Relaxed structures: Pnnm CrB4(101) on F-43m ZnS(110)

2 cells of CrB4(101) on 3 of ZnS(110), with [010] along [001]; the film is strained by +3.6% and −1.5% in the plane and +0.1% along its normal. The learned potential PET-MAD placed the film on the substrate, for up to three pairs of terminations. DFT then relaxed up to 6 Å on each side of the interface, with the rest of the substrate held and the rest of the film rigid, and the same atoms of each slab alone.

The interface (80 B, 20 Cr, 30 S and 30 Zn atoms), relaxed in r2SCAN+rVV10:
160
Lattice="0 5.3705 0 -11.3925 0 0 0 0 43.2" pbc="T T F"
S -7.597 4.121 6.807
S -3.799 4.121 6.807
S -0.002 4.121 6.807
Zn -9.497 3.067 7.372
Zn -5.699 3.067 7.372
Zn -1.902 3.067 7.372
Zn -11.391 5.366 8.747
Zn -7.593 5.366 8.747
Zn -3.796 5.366 8.747
S -9.493 1.343 8.849
S -5.695 1.343 8.849
S -1.898 1.343 8.849
S -11.391 4.047 10.706
S -7.594 4.047 10.706
S -3.796 4.047 10.706
Zn -9.493 2.696 10.755
Zn -5.695 2.696 10.755
Zn -1.898 2.696 10.755
Zn -7.595 0 12.626
Zn -3.797 0 12.626
Zn 0 0 12.626
S -9.494 1.343 12.626
S -5.696 1.343 12.626
S -1.899 1.343 12.626
Zn -9.494 2.685 14.524
Zn -5.696 2.685 14.524
Zn -1.899 2.685 14.524
S -7.595 4.028 14.524
S -3.797 4.028 14.524
S 0 4.028 14.524
Zn -7.595 0 16.423
Zn -3.797 0 16.423
Zn 0 0 16.423
S -9.494 1.343 16.423
S -5.696 1.343 16.423
S -1.899 1.343 16.423
Zn -9.494 2.685 18.322
Zn -5.696 2.685 18.322
Zn -1.899 2.685 18.322
S -7.595 4.028 18.322
S -3.797 4.028 18.322
S 0 4.028 18.322
Zn -11.386 0.013 20.208
Zn -3.802 0.03 20.202
S -9.484 1.333 20.198
S -5.696 1.344 20.221
S -1.88 1.351 20.249
Zn -7.568 5.364 20.225
Zn -9.498 2.768 22.01
S -3.812 3.935 21.992
Zn -1.825 2.742 22.111
S -7.544 3.979 22.086
Zn -5.687 2.547 22.225
S -11.385 4.135 22.171
S -9.375 1.561 23.919
S -5.7 0.911 23.963
Zn -3.63 4.928 24.006
Zn -7.819 5.182 24.022
S -2.618 1.754 24.106
Zn -11.164 5.338 24.168
B -2.381 0.709 25.69
B -5.37 1.48 25.772
B -11.101 1.495 25.984
B -8.413 4.348 26.023
B -2.825 4.482 26.031
B -8.23 0.591 26.147
B -11.341 3.173 26.077
B -5.611 3.102 26.217
Cr -3.445 2.458 26.336
Cr -9.191 2.397 26.371
Cr -6.343 5.084 26.518
Cr -0.569 5.12 26.49
B -4.198 0.492 26.722
B -7.016 1.689 26.726
B -9.911 0.484 26.795
B -1.358 1.7 26.783
B -1.6 3.419 26.814
B -10.092 4.157 26.841
B -7.277 3.352 26.856
B -4.41 4.193 26.88
B -3.865 1.467 28.217
B -6.716 0.705 28.283
B -1.038 0.722 28.287
B -9.568 1.477 28.273
B -9.837 3.163 28.402
B -4.158 3.156 28.408
B -6.99 4.385 28.437
B -1.31 4.401 28.42
Cr -7.689 2.426 28.819
Cr -2.01 2.438 28.808
Cr -10.534 5.124 28.826
Cr -4.832 5.13 28.827
B -8.369 0.472 29.219
B -2.685 0.478 29.209
B -11.225 1.718 29.217
B -5.515 1.724 29.206
B -0.086 3.404 29.342
B -8.621 4.156 29.347
B -2.938 4.157 29.345
B -5.777 3.404 29.357
B -10.91 0.725 30.695
B -5.214 0.725 30.695
B -8.051 1.461 30.692
B -2.355 1.461 30.692
B -8.339 3.147 30.847
B -2.643 3.147 30.847
B -11.182 4.41 30.841
B -5.486 4.41 30.841
Cr -6.173 2.438 31.243
Cr -0.477 2.438 31.243
Cr -9.021 5.125 31.243
Cr -3.325 5.125 31.243
B -6.861 0.47 31.644
B -1.165 0.47 31.644
B -9.704 1.732 31.643
B -4.008 1.732 31.643
B -9.988 3.418 31.791
B -4.292 3.418 31.791
B -7.127 4.154 31.794
B -1.431 4.154 31.794
B -9.408 0.725 33.118
B -3.711 0.725 33.118
B -6.559 1.475 33.118
B -0.863 1.475 33.118
B -6.834 3.154 33.265
B -1.138 3.154 33.265
B -9.68 4.415 33.262
B -3.984 4.415 33.262
Cr -10.352 2.447 33.65
Cr -4.656 2.447 33.65
Cr -7.503 5.124 33.65
Cr -1.806 5.124 33.65
B -11.047 0.469 34.061
B -5.351 0.469 34.061
B -8.198 1.73 34.063
B -2.502 1.73 34.063
B -8.505 3.417 34.226
B -2.809 3.417 34.226
B -11.352 4.153 34.228
B -5.655 4.153 34.228
B -7.934 0.716 35.623
B -2.238 0.716 35.623
B -10.783 1.486 35.618
B -5.086 1.486 35.618
B -11.075 3.162 35.798
B -5.378 3.162 35.798
B -8.229 4.412 35.794
B -2.533 4.412 35.794
Cr -8.897 2.439 36.008
Cr -3.201 2.439 36.008
Cr -6.047 5.133 36.009
Cr -0.351 5.133 36.009
B -9.603 0.438 36.311
B -3.907 0.438 36.311
B -6.757 1.765 36.311
B -1.061 1.765 36.311
B -7.036 3.376 36.461
B -1.339 3.376 36.461
B -9.882 4.198 36.466
B -4.185 4.198 36.466

The strained slab of Pnnm CrB4(101) alone (80 B and 20 Cr atoms), relaxed in r2SCAN+rVV10:
100
Lattice="0 5.3705 0 -11.3925 0 0 0 0 24" pbc="T T F"
B -8.154 0.697 6.713
B -2.458 0.697 6.712
B -11.002 1.528 6.712
B -5.306 1.528 6.712
B -11.265 3.127 6.881
B -5.569 3.127 6.881
B -8.417 4.468 6.881
B -2.721 4.468 6.881
Cr -9.151 2.452 7.221
Cr -3.455 2.452 7.221
Cr -6.303 5.144 7.221
Cr -0.607 5.144 7.221
B -9.828 0.486 7.431
B -4.132 0.486 7.431
B -6.98 1.739 7.431
B -1.284 1.739 7.431
B -7.244 3.408 7.592
B -1.547 3.408 7.592
B -10.092 4.187 7.593
B -4.396 4.187 7.593
B -6.667 0.741 9.019
B -0.971 0.741 9.019
B -9.515 1.484 9.019
B -3.819 1.484 9.019
B -9.799 3.175 9.18
B -4.103 3.175 9.18
B -6.952 4.421 9.18
B -1.256 4.421 9.18
Cr -7.637 2.452 9.59
Cr -1.94 2.452 9.59
Cr -10.485 5.144 9.591
Cr -4.789 5.144 9.591
B -8.321 0.486 9.961
B -2.625 0.486 9.961
B -11.169 1.738 9.962
B -5.473 1.738 9.962
B -5.737 3.422 10.101
B -0.041 3.422 10.101
B -8.586 4.172 10.104
B -2.89 4.172 10.104
B -8.011 1.478 11.449
B -2.315 1.478 11.449
B -10.871 0.743 11.451
B -5.175 0.743 11.451
B -8.299 3.165 11.603
B -2.603 3.165 11.603
B -11.143 4.428 11.598
B -5.447 4.428 11.598
Cr -6.134 2.456 11.999
Cr -0.437 2.456 11.999
Cr -8.982 5.142 12
Cr -3.285 5.142 12
B -6.822 0.488 12.4
B -1.126 0.488 12.4
B -9.664 1.75 12.4
B -3.968 1.75 12.4
B -9.949 3.436 12.548
B -4.253 3.436 12.548
B -7.088 4.172 12.55
B -1.391 4.172 12.55
B -9.368 0.742 13.874
B -3.672 0.742 13.874
B -6.519 1.492 13.874
B -0.823 1.492 13.874
B -6.794 3.172 14.021
B -1.098 3.172 14.021
B -9.641 4.433 14.018
B -3.945 4.433 14.018
Cr -10.312 2.465 14.406
Cr -4.616 2.465 14.406
Cr -7.463 5.141 14.406
Cr -1.767 5.141 14.406
B -11.007 0.487 14.817
B -5.311 0.487 14.817
B -8.159 1.748 14.819
B -2.463 1.748 14.819
B -8.466 3.435 14.983
B -2.769 3.435 14.983
B -11.312 4.171 14.985
B -5.616 4.171 14.985
B -7.895 0.734 16.38
B -2.199 0.734 16.38
B -10.743 1.503 16.375
B -5.047 1.503 16.375
B -11.035 3.18 16.555
B -5.339 3.18 16.555
B -8.19 4.43 16.551
B -2.494 4.43 16.551
Cr -8.857 2.457 16.765
Cr -3.161 2.457 16.765
Cr -6.008 5.151 16.765
Cr -0.311 5.151 16.765
B -9.564 0.456 17.067
B -3.868 0.456 17.067
B -6.717 1.783 17.068
B -1.021 1.783 17.068
B -6.996 3.394 17.217
B -1.3 3.394 17.217
B -9.842 4.215 17.223
B -4.146 4.215 17.223
